Relaxed point defects in Rh5InGa4 (P4/mmm)

Each is one defect in a periodic cell, named by the atoms that it adds and removes. Nearby atoms may have rearranged, and its site needn't be the most stable one. Unless it was free, the lattice is the bulk crystal's, which may come from another functional.

One Rh vacancy (Ga40In10Rh49), relaxed in r2SCAN:
99
Lattice="-8.9582 -2.9861 0 -2.9861 8.9582 0 -14.9303 -17.9164 -15.8482" pbc="T T T"
Rh -23.891 -17.916 -15.832
Rh -17.918 -17.917 -15.833
Rh -20.902 -14.93 -15.838
Rh -23.887 -11.944 -15.83
Ga -22.401 -16.428 -14.313
Ga -19.406 -16.428 -14.314
Ga -16.422 -16.425 -14.313
Ga -22.399 -13.433 -14.313
Ga -19.405 -13.432 -14.317
Ga -16.424 -13.437 -14.309
Ga -22.396 -10.451 -14.308
Ga -16.426 -10.45 -14.316
Ga -19.407 -10.449 -14.316
Ga -16.425 -7.468 -14.312
Rh -17.919 -14.922 -12.85
Rh -20.908 -11.944 -12.851
Rh -14.93 -14.95 -12.821
Rh -20.903 -14.93 -12.846
Rh -14.93 -11.95 -12.85
Rh -17.918 -11.925 -12.831
Rh -23.882 -8.957 -12.85
Rh -20.883 -8.956 -12.824
Rh -17.915 -8.959 -12.818
Rh -14.949 -8.959 -12.822
Ga -19.396 -13.445 -11.27
Ga -16.422 -13.438 -11.269
Ga -13.45 -13.43 -11.267
Ga -13.429 -10.438 -11.267
Ga -13.437 -7.466 -11.268
Ga -13.444 -4.493 -11.267
Ga -19.338 -10.391 -11.185
Ga -16.48 -10.383 -11.188
Ga -19.352 -7.535 -11.188
Ga -16.492 -7.524 -11.184
Rh -17.895 -11.971 -9.827
Rh -14.935 -11.898 -9.847
Rh -11.943 -11.944 -9.836
Rh -11.895 -8.955 -9.848
Rh -14.902 -8.937 -9.823
Rh -20.895 -6.017 -9.847
Rh -14.977 -5.976 -9.847
Rh -11.97 -5.993 -9.824
Rh -17.937 -5.946 -9.822
In -16.427 -10.439 -7.959
In -16.435 -7.468 -7.96
In -10.44 -7.463 -7.96
In -10.449 -4.492 -7.959
In -13.427 -10.445 -7.934
In -13.437 -7.465 -7.93
In -16.429 -4.47 -7.933
In -13.448 -4.486 -7.934
In -13.431 -1.502 -7.934
In -10.452 -1.492 -7.931
Rh -8.96 -5.972 -6.071
Rh -14.926 -5.968 -6.019
Rh -11.937 -5.971 -6.035
Rh -5.982 -5.973 -6.036
Rh -14.931 -2.986 -6.016
Rh -11.949 -2.982 -6.022
Rh -8.957 -2.994 -6.038
Rh -14.937 -0.004 -6.021
Rh -11.947 0.008 -6.035
Rh -8.955 -0.004 -6.021
Ga -13.438 -7.465 -4.596
Ga -13.433 -4.479 -4.588
Ga -10.451 -4.479 -4.6
Ga -7.465 -4.48 -4.6
Ga -13.437 -1.488 -4.589
Ga -10.451 -1.493 -4.598
Ga -7.465 -1.499 -4.589
Ga -13.438 1.494 -4.599
Ga -10.452 1.493 -4.599
Ga -7.471 1.494 -4.589
Rh -11.944 -2.985 -2.993
Rh -8.959 -2.986 -3.018
Rh -5.97 -2.988 -2.991
Rh -2.985 -2.987 -3.011
Rh -11.944 0 -3.011
Rh -8.959 -0.001 -2.993
Rh -5.973 -0.001 -3.004
Rh -11.943 2.985 -3.032
Rh -8.958 2.986 -3.011
Rh -5.973 2.986 -2.996
Ga -10.449 -4.481 -1.527
Ga -10.452 -1.494 -1.522
Ga -7.466 -1.494 -1.52
Ga -4.479 -1.492 -1.519
Ga -10.451 1.494 -1.525
Ga -7.465 1.493 -1.519
Ga -4.48 1.493 -1.519
Ga -10.452 4.48 -1.527
Ga -7.464 4.478 -1.52
Ga -4.478 4.478 -1.525
Rh -8.959 -2.988 -0.009
Rh -5.974 -0.001 -0.001
Rh -8.959 2.986 -0.004
Rh -2.985 2.986 -0.004
Rh -5.97 5.974 -0.005
Rh -2.984 5.97 -0.004

One In vacancy (Ga40In9Rh50), relaxed in r2SCAN:
99
Lattice="-8.9582 -2.9861 0 -2.9861 8.9582 0 -14.9303 -17.9164 -15.8482" pbc="T T T"
Rh -23.887 -14.931 -15.842
Rh -20.9 -11.944 -15.844
Rh -17.915 -11.946 -15.838
Ga -22.395 -16.423 -14.321
Ga -19.411 -16.425 -14.32
Ga -16.424 -16.423 -14.322
Ga -22.397 -13.436 -14.317
Ga -19.41 -13.438 -14.316
Ga -16.422 -13.439 -14.317
Ga -22.396 -10.452 -14.321
Ga -16.424 -10.451 -14.318
Ga -19.408 -10.45 -14.317
Ga -16.424 -7.465 -14.319
Rh -14.929 -14.933 -12.855
Rh -23.893 -8.959 -12.856
Rh -17.914 -8.956 -12.853
Rh -14.932 -8.954 -12.853
Rh -20.902 -14.928 -12.834
Rh -17.919 -14.929 -12.835
Rh -20.899 -11.946 -12.833
Rh -17.918 -11.947 -12.831
Rh -14.931 -11.944 -12.839
Rh -20.903 -8.959 -12.843
Ga -16.435 -13.428 -11.252
Ga -13.439 -13.426 -11.256
Ga -19.42 -10.462 -11.252
Ga -16.423 -10.464 -11.255
Ga -13.427 -10.462 -11.253
Ga -19.423 -7.468 -11.257
Ga -13.425 -7.464 -11.257
Ga -13.427 -4.469 -11.253
Ga -19.41 -13.438 -11.224
Ga -16.424 -7.467 -11.187
Rh -17.949 -8.987 -9.875
Rh -14.902 -8.99 -9.875
Rh -17.945 -5.941 -9.876
Rh -14.899 -5.944 -9.876
Rh -11.945 -11.95 -9.796
Rh -17.916 -11.941 -9.796
Rh -14.93 -11.945 -9.806
Rh -11.95 -8.959 -9.797
Rh -11.945 -5.973 -9.806
Rh -11.939 -2.989 -9.796
In -13.459 -10.513 -7.924
In -16.441 -10.186 -7.924
In -13.698 -7.482 -7.924
In -10.513 -7.444 -7.925
In -16.406 -4.744 -7.924
In -13.376 -4.501 -7.924
In -10.191 -4.462 -7.924
In -13.437 -1.493 -7.924
In -10.43 -1.431 -7.924
Rh -14.931 -2.989 -6.052
Rh -11.939 -2.985 -6.051
Rh -14.936 0.003 -6.052
Rh -11.943 0.006 -6.052
Rh -11.943 -5.971 -6.042
Rh -8.99 -6 -5.972
Rh -5.944 -6.003 -5.972
Rh -14.898 -5.944 -5.974
Rh -8.986 -2.954 -5.973
Rh -8.958 0.001 -6.043
Ga -7.465 -4.478 -4.661
Ga -13.423 -7.462 -4.591
Ga -13.426 -4.468 -4.597
Ga -10.463 -4.48 -4.591
Ga -13.437 -1.492 -4.624
Ga -10.461 -1.482 -4.596
Ga -7.466 -1.48 -4.593
Ga -13.447 1.483 -4.595
Ga -10.449 1.481 -4.592
Ga -7.454 1.484 -4.596
Rh -11.947 -2.984 -3.015
Rh -8.956 -2.99 -2.995
Rh -5.975 -2.989 -2.995
Rh -2.986 -2.986 -3.005
Rh -11.945 -0.002 -3.015
Rh -8.957 0 -3.01
Rh -5.97 0.003 -3.017
Rh -11.94 2.987 -2.992
Rh -8.959 2.989 -2.993
Rh -5.969 2.985 -3.013
Ga -10.45 -4.478 -1.527
Ga -10.45 -1.494 -1.531
Ga -7.464 -1.494 -1.53
Ga -4.48 -1.495 -1.531
Ga -10.452 1.493 -1.527
Ga -7.466 1.495 -1.531
Ga -4.479 1.494 -1.533
Ga -10.451 4.479 -1.529
Ga -7.465 4.478 -1.526
Ga -4.477 4.481 -1.529
Rh -8.959 0 -0.006
Rh -5.973 0.002 -0.01
Rh -2.988 0 -0.004
Rh -0.001 0 0
Rh -5.971 2.987 0.001
Rh -2.987 2.985 -0.001
Rh -8.957 5.972 0

One Ga vacancy (Ga39In10Rh50), relaxed in r2SCAN:
99
Lattice="-8.9582 -2.9861 0 -2.9861 8.9582 0 -14.9303 -17.9164 -15.8482" pbc="T T T"
Rh -17.917 -17.916 -15.834
Rh -23.889 -14.93 -15.835
Rh -20.916 -14.917 -15.839
Rh -17.929 -14.944 -15.839
Rh -17.903 -11.958 -15.84
Rh -20.89 -11.931 -15.84
Ga -22.4 -16.524 -14.322
Ga -19.416 -16.432 -14.324
Ga -16.322 -16.429 -14.323
Ga -22.404 -13.431 -14.324
Ga -19.41 -13.437 -14.325
Ga -16.414 -13.444 -14.325
Ga -22.497 -10.446 -14.322
Ga -19.403 -10.443 -14.325
Ga -16.419 -10.351 -14.323
Rh -20.917 -14.919 -12.857
Rh -17.927 -14.945 -12.858
Rh -17.902 -11.955 -12.858
Rh -20.892 -11.929 -12.858
Rh -14.93 -11.945 -12.861
Rh -20.902 -8.958 -12.863
Rh -14.95 -14.918 -12.815
Rh -17.928 -8.979 -12.817
Rh -14.911 -8.971 -12.815
Rh -14.918 -5.952 -12.815
Ga -16.423 -7.465 -11.356
Ga -16.411 -13.453 -11.284
Ga -19.409 -13.438 -11.289
Ga -13.442 -13.442 -11.275
Ga -19.394 -10.44 -11.285
Ga -16.418 -10.449 -11.276
Ga -13.449 -10.437 -11.284
Ga -19.405 -7.471 -11.277
Ga -13.44 -7.461 -11.276
Ga -13.452 -4.492 -11.284
Rh -17.912 -11.95 -9.846
Rh -14.93 -11.946 -9.839
Rh -11.948 -11.94 -9.845
Rh -17.905 -8.954 -9.819
Rh -11.938 -8.955 -9.846
Rh -14.936 -8.95 -9.818
Rh -20.907 -5.978 -9.846
Rh -17.91 -5.985 -9.817
Rh -14.94 -5.98 -9.817
Rh -11.943 -5.973 -9.84
In -16.424 -10.456 -7.928
In -13.435 -10.447 -7.935
In -16.423 -7.467 -7.926
In -13.431 -7.464 -7.928
In -10.449 -7.467 -7.934
In -16.424 -4.475 -7.931
In -13.437 -4.477 -7.935
In -10.456 -4.481 -7.929
In -13.437 -1.492 -7.934
In -10.455 -1.496 -7.936
Rh -14.928 -5.97 -6.026
Rh -11.942 -5.97 -6.014
Rh -8.959 -5.973 -6.015
Rh -5.971 -5.972 -6.018
Rh -14.931 -2.983 -6.024
Rh -11.947 -2.985 -6.017
Rh -8.961 -2.985 -6.026
Rh -14.93 0.003 -6.015
Rh -11.947 0.001 -6.015
Rh -8.96 0.001 -6.025
Ga -13.438 -7.461 -4.575
Ga -13.438 -4.478 -4.579
Ga -10.448 -4.476 -4.575
Ga -7.464 -4.477 -4.582
Ga -13.441 -1.494 -4.573
Ga -10.451 -1.493 -4.58
Ga -7.465 -1.492 -4.579
Ga -13.438 1.494 -4.573
Ga -10.45 1.49 -4.575
Ga -7.465 1.493 -4.579
Rh -11.944 -2.986 -2.994
Rh -8.949 -2.98 -3.011
Rh -5.977 -2.978 -3.011
Rh -2.982 -2.983 -2.99
Rh -11.948 -0.003 -2.99
Rh -8.954 -0.008 -3.01
Rh -5.981 -0.005 -3.008
Rh -11.941 2.983 -2.992
Rh -8.959 2.986 -2.996
Rh -5.976 2.989 -2.99
Ga -10.438 -4.469 -1.505
Ga -10.448 -1.498 -1.507
Ga -4.483 -1.488 -1.507
Ga -10.442 1.481 -1.505
Ga -7.471 1.49 -1.508
Ga -4.492 1.484 -1.504
Ga -10.446 4.483 -1.509
Ga -7.475 4.492 -1.505
Ga -4.479 4.479 -1.502
Ga -7.465 -1.494 -1.424
Rh -8.982 0.016 -0.019
Rh -5.958 0.024 -0.018
Rh -11.959 5.948 -0.02
Rh -8.935 5.956 -0.019
